Relaxed surfaces of Ti4TaC5 (I4/m)

Miller indices refer to the conventional cell with roughly a = 6.9 Å, c = 4.4 Å. A slab's termination, or an adsorbate's site, needn't be the most stable one. Unless it was free, the lattice is the bulk crystal's, which may come from another functional.

A (001) slab (25 C, 5 Ta and 20 Ti atoms), relaxed in r2SCAN:
50
Lattice="6.8889 0 0 0 6.8889 0 0 0 23.6205" pbc="T T F"
C 0 0 7.44
C 2.755 1.372 7.428
C 5.517 2.755 7.428
C 1.372 4.134 7.428
C 4.134 5.517 7.428
Ti 4.819 0.686 7.55
Ti 0.686 2.07 7.55
Ti 6.203 4.819 7.55
Ti 2.07 6.203 7.55
Ta 3.444 3.444 7.563
C 4.81 0.689 9.619
C 0.689 2.078 9.619
C 3.444 3.444 9.609
C 6.2 4.81 9.619
C 2.078 6.2 9.619
Ta 0 0 9.656
Ti 2.76 1.361 9.668
Ti 5.528 2.76 9.668
Ti 1.361 4.129 9.668
Ti 4.129 5.528 9.668
C 0 0 11.81
Ti 4.816 0.684 11.81
C 2.754 1.367 11.81
Ti 0.684 2.073 11.81
C 5.522 2.754 11.81
Ta 3.444 3.444 11.81
C 1.367 4.135 11.81
Ti 6.205 4.816 11.81
C 4.135 5.522 11.81
Ti 2.073 6.205 11.81
Ta 0 0 13.964
C 4.81 0.689 14.001
Ti 2.76 1.361 13.952
C 0.689 2.078 14.001
Ti 5.528 2.76 13.952
C 3.444 3.444 14.012
Ti 1.361 4.129 13.952
C 6.2 4.81 14.001
Ti 4.129 5.528 13.952
C 2.078 6.2 14.001
Ti 4.819 0.686 16.071
Ti 0.686 2.07 16.071
Ta 3.444 3.444 16.057
Ti 6.203 4.819 16.071
Ti 2.07 6.203 16.071
C 0 0 16.18
C 2.755 1.372 16.193
C 5.517 2.755 16.193
C 1.372 4.134 16.193
C 4.134 5.517 16.193

A (001) slab with C3TaTi4 beyond the crystal's formula (48 C, 10 Ta and 40 Ti atoms), relaxed in r2SCAN:
98
Lattice="6.8889 0 0 0 13.7779 0 0 0 23.6205" pbc="T T F"
C 0 0 7.434
C 2.753 1.371 7.423
C 5.52 2.766 7.429
C 1.367 4.168 7.395
C 4.147 5.526 7.406
C 2.742 8.252 7.406
C 5.522 9.61 7.395
C 1.369 11.012 7.429
C 4.136 12.407 7.423
Ti 6.169 4.686 7.548
Ti 0.72 9.092 7.548
Ti 4.817 0.675 7.557
Ti 0.692 2.04 7.556
Ta 3.428 3.405 7.571
Ti 2.18 6.144 7.554
Ti 4.709 7.634 7.554
Ta 3.461 10.373 7.571
Ti 6.197 11.738 7.556
Ti 2.072 13.103 7.557
C 4.81 0.687 9.622
C 0.69 2.073 9.622
C 3.438 3.435 9.612
C 6.2 4.809 9.608
C 2.076 6.196 9.612
C 4.813 7.582 9.612
C 0.688 8.969 9.608
C 3.451 10.342 9.612
C 6.199 11.705 9.622
C 2.079 13.091 9.622
Ta 0 0 9.664
Ti 2.755 1.359 9.678
Ti 5.525 2.752 9.684
Ti 1.359 4.134 9.665
Ti 4.141 5.526 9.673
Ta 0 6.889 9.711
Ti 2.748 8.252 9.673
Ti 5.53 9.644 9.665
Ti 1.364 11.026 9.684
Ti 4.134 12.419 9.678
C 0 0 11.81
Ti 4.816 0.687 11.81
C 2.753 1.368 11.81
Ti 0.684 2.074 11.81
C 5.521 2.754 11.81
Ta 3.44 3.442 11.81
C 1.367 4.137 11.81
Ti 6.199 4.804 11.81
C 4.136 5.523 11.81
Ti 2.09 6.198 11.81
C 0 6.889 11.81
Ti 4.799 7.58 11.81
C 2.753 8.255 11.81
Ti 0.69 8.974 11.81
C 5.522 9.641 11.81
Ta 3.448 10.336 11.81
C 1.368 11.024 11.81
Ti 6.205 11.704 11.81
C 4.136 12.409 11.81
Ti 2.073 13.091 11.81
Ti 2.755 1.359 13.942
Ti 5.525 2.752 13.936
Ti 4.141 5.526 13.947
Ta 0 6.889 13.909
Ti 2.748 8.252 13.947
Ti 1.364 11.026 13.936
Ti 4.134 12.419 13.942
Ta 0 0 13.956
C 4.81 0.687 13.999
C 0.69 2.073 13.999
C 3.438 3.435 14.008
Ti 1.359 4.134 13.955
C 6.2 4.809 14.012
C 2.076 6.196 14.009
C 4.813 7.582 14.009
C 0.688 8.969 14.012
Ti 5.53 9.644 13.955
C 3.451 10.342 14.008
C 6.199 11.705 13.999
C 2.079 13.091 13.999
Ta 3.428 3.405 16.05
Ta 3.461 10.373 16.05
Ti 4.817 0.675 16.063
Ti 0.692 2.04 16.064
Ti 6.169 4.686 16.073
Ti 2.18 6.144 16.066
Ti 4.709 7.634 16.066
Ti 0.72 9.092 16.073
Ti 6.197 11.738 16.064
Ti 2.072 13.103 16.063
C 0 0 16.186
C 2.753 1.371 16.198
C 5.52 2.766 16.191
C 1.367 4.168 16.226
C 4.147 5.526 16.214
C 2.742 8.252 16.214
C 5.522 9.61 16.226
C 1.369 11.012 16.191
C 4.136 12.407 16.198

A (001) slab with C3TaTi4 beyond the crystal's formula (23 C, 5 Ta and 20 Ti atoms), relaxed in r2SCAN:
48
Lattice="6.8889 0 0 0 6.8889 0 0 0 23.6205" pbc="T T F"
C 4.804 0.702 7.402
C 0.702 2.085 7.402
C 6.187 4.804 7.402
C 2.085 6.187 7.402
Ta 0 0 7.581
Ti 2.713 1.264 7.561
Ti 5.625 2.713 7.561
Ti 1.264 4.176 7.561
Ti 4.176 5.625 7.561
C 0 0 9.619
C 2.754 1.368 9.615
C 5.521 2.754 9.615
C 1.368 4.135 9.615
C 4.135 5.521 9.615
Ti 4.807 0.697 9.685
Ti 0.697 2.082 9.685
Ta 3.444 3.444 9.709
Ti 6.192 4.807 9.685
Ti 2.082 6.192 9.685
Ta 0 0 11.81
C 4.811 0.693 11.81
Ti 2.755 1.359 11.81
C 0.693 2.078 11.81
Ti 5.529 2.755 11.81
C 3.444 3.444 11.81
Ti 1.359 4.134 11.81
C 6.196 4.811 11.81
Ti 4.134 5.529 11.81
C 2.078 6.196 11.81
Ti 4.807 0.697 13.935
Ti 0.697 2.082 13.935
Ta 3.444 3.444 13.911
Ti 6.192 4.807 13.935
Ti 2.082 6.192 13.935
C 0 0 14.001
C 2.754 1.368 14.006
C 5.521 2.754 14.006
C 1.368 4.135 14.006
C 4.135 5.521 14.006
Ta 0 0 16.04
Ti 2.713 1.264 16.059
Ti 5.625 2.713 16.059
Ti 1.264 4.176 16.059
Ti 4.176 5.625 16.059
C 4.804 0.702 16.218
C 0.702 2.085 16.218
C 6.187 4.804 16.218
C 2.085 6.187 16.218

A (001) slab with CTaTi4 beyond the crystal's formula (46 C, 10 Ta and 40 Ti atoms), relaxed in r2SCAN:
96
Lattice="9.7424 0 0 0 9.7424 0 0 0 23.6205" pbc="T T F"
C 0.009 0 7.433
C 6.829 0.98 7.4
C 3.893 1.963 7.427
C 0.999 2.968 7.376
C 4.858 4.891 7.402
Ti 6.806 5.857 7.43
C 8.796 6.81 7.38
C 5.855 7.777 7.442
C 2.916 8.739 7.378
Ti 8.76 1.914 7.544
Ti 2.981 3.769 7.531
C 7.791 3.919 7.455
Ti 0.928 7.929 7.517
Ta 4.885 0.033 7.558
Ti 1.956 0.985 7.551
Ti 5.875 2.933 7.57
Ta 9.616 4.822 7.567
Ti 4.035 6.881 7.554
Ti 7.776 8.758 7.563
C 1.961 0.984 9.615
C 8.755 1.96 9.625
C 5.867 2.937 9.62
C 2.929 3.901 9.633
Ta 4.804 4.845 9.64
C 9.711 4.879 9.602
C 3.911 6.827 9.6
C 0.978 7.78 9.602
C 7.78 8.734 9.614
C 4.88 9.74 9.611
Ta 0.009 0.025 9.674
Ti 6.833 0.986 9.685
Ti 3.891 1.931 9.678
Ti 1.001 2.917 9.659
Ti 7.824 3.794 9.683
Ti 1.951 5.868 9.723
Ti 8.862 6.88 9.65
Ti 5.824 7.871 9.678
Ti 2.905 8.755 9.662
Ti 2.926 3.879 11.743
C 0 0 11.81
Ta 4.871 0 11.81
Ti 1.953 0.996 11.816
C 6.827 0.979 11.818
Ti 8.761 1.931 11.81
C 3.885 1.968 11.82
C 0.987 2.92 11.824
Ti 5.845 2.935 11.806
C 7.783 3.89 11.828
Ta 0 4.871 11.81
C 4.871 4.871 11.81
C 1.959 5.853 11.792
Ti 3.897 6.807 11.814
C 8.755 6.822 11.797
Ti 0.982 7.811 11.811
C 5.857 7.775 11.8
Ti 7.789 8.746 11.804
C 2.915 8.764 11.803
Ti 6.816 5.864 11.878
Ti 3.919 1.871 13.943
Ti 7.791 3.874 13.898
Ti 1.918 5.948 13.937
Ti 5.851 7.812 13.943
Ti 2.91 8.756 13.936
Ta 9.734 9.718 13.946
C 4.862 0.003 14.01
C 1.963 1.009 14.007
Ti 6.838 0.987 13.959
C 8.765 1.963 14.018
Ti 0.88 2.863 13.97
C 5.831 2.915 14.02
C 0.031 4.863 14.018
Ta 4.938 4.897 13.981
C 6.813 5.842 13.988
C 3.875 6.806 14
Ti 8.742 6.826 13.961
C 0.987 7.782 13.996
C 7.781 8.758 14.006
Ti 1.967 0.984 16.057
Ti 8.814 1.813 16.104
Ti 5.708 2.861 16.067
Ta 0.126 4.92 16.053
Ti 6.761 5.974 16.09
Ti 3.867 6.809 16.05
Ti 0.982 7.829 16.076
Ti 7.786 8.757 16.069
Ta 4.857 9.709 16.062
C 9.734 0 16.188
C 6.826 1.003 16.243
C 3.888 1.966 16.178
C 0.946 2.932 16.241
Ti 2.937 3.885 16.19
C 4.885 4.852 16.219
C 1.951 5.823 16.166
C 8.744 6.775 16.244
C 5.849 7.779 16.193
C 2.913 8.762 16.22

A (001) slab with C4Ta2Ti8 beyond the crystal's formula (44 C, 10 Ta and 40 Ti atoms), relaxed in r2SCAN:
94
Lattice="6.8889 0 0 0 13.7779 0 0 0 23.6205" pbc="T T F"
C 4.807 0.701 7.399
C 0.701 2.082 7.401
C 6.19 4.818 7.416
C 2.071 6.191 7.416
C 4.818 7.587 7.416
C 0.699 8.96 7.416
C 6.188 11.696 7.401
C 2.082 13.077 7.399
Ti 5.632 2.705 7.548
Ti 1.257 11.073 7.548
Ta 0 0 7.594
Ti 2.708 1.263 7.556
Ti 1.257 4.2 7.571
Ti 4.202 5.639 7.562
Ta 0 6.889 7.635
Ti 2.687 8.138 7.562
Ti 5.632 9.578 7.571
Ti 4.181 12.514 7.556
C 2.752 1.369 9.617
C 5.519 2.764 9.62
C 1.365 4.15 9.622
C 4.139 5.523 9.624
C 2.75 8.254 9.624
C 5.524 9.628 9.622
C 1.37 11.014 9.62
C 4.137 12.409 9.617
C 0 0 9.657
Ti 4.798 0.702 9.678
Ti 0.707 2.082 9.676
Ta 3.437 3.429 9.718
Ti 6.16 4.737 9.672
Ti 2.147 6.154 9.67
Ti 4.742 7.624 9.67
Ti 0.729 9.041 9.672
Ta 3.452 10.348 9.718
Ti 6.182 11.696 9.676
Ti 2.091 13.076 9.678
Ta 0 0 11.741
C 4.82 0.688 11.82
Ti 2.74 1.351 11.812
C 0.687 2.07 11.82
Ti 5.537 2.742 11.825
C 3.444 3.444 11.81
Ti 1.352 4.147 11.795
C 6.202 4.819 11.801
Ti 4.149 5.538 11.809
C 2.069 6.201 11.8
C 4.82 7.577 11.8
Ti 2.74 8.24 11.809
C 0.687 8.959 11.801
Ti 5.537 9.631 11.795
C 3.444 10.333 11.81
Ti 1.352 11.036 11.825
C 6.202 11.708 11.82
Ti 4.149 12.427 11.812
C 2.069 13.09 11.82
Ta 0 6.889 11.879
Ti 0.729 2.152 13.948
Ta 3.452 3.46 13.903
Ti 6.182 4.807 13.944
Ti 2.091 6.187 13.943
Ti 4.798 7.591 13.943
Ti 0.707 8.971 13.944
Ta 3.437 10.318 13.903
Ti 6.16 11.626 13.948
Ti 4.742 0.735 13.951
C 2.75 1.365 13.997
C 5.524 2.739 13.998
C 1.37 4.125 14
C 4.137 5.52 14.003
C 0 6.889 13.964
C 2.752 8.258 14.003
C 5.519 9.653 14
C 1.365 11.039 13.998
C 4.139 12.412 13.997
Ti 2.147 13.043 13.951
Ta 0 0 15.986
Ti 5.632 2.689 16.049
Ta 0 6.889 16.026
Ti 1.257 11.089 16.049
Ti 2.687 1.249 16.058
Ti 1.257 4.184 16.072
Ti 4.181 5.625 16.065
Ti 2.708 8.152 16.065
Ti 5.632 9.594 16.072
Ti 4.202 12.528 16.058
C 4.818 0.698 16.205
C 0.699 2.071 16.204
C 6.188 4.807 16.22
C 2.082 6.188 16.221
C 4.807 7.59 16.221
C 0.701 8.971 16.22
C 6.19 11.707 16.204
C 2.071 13.08 16.205
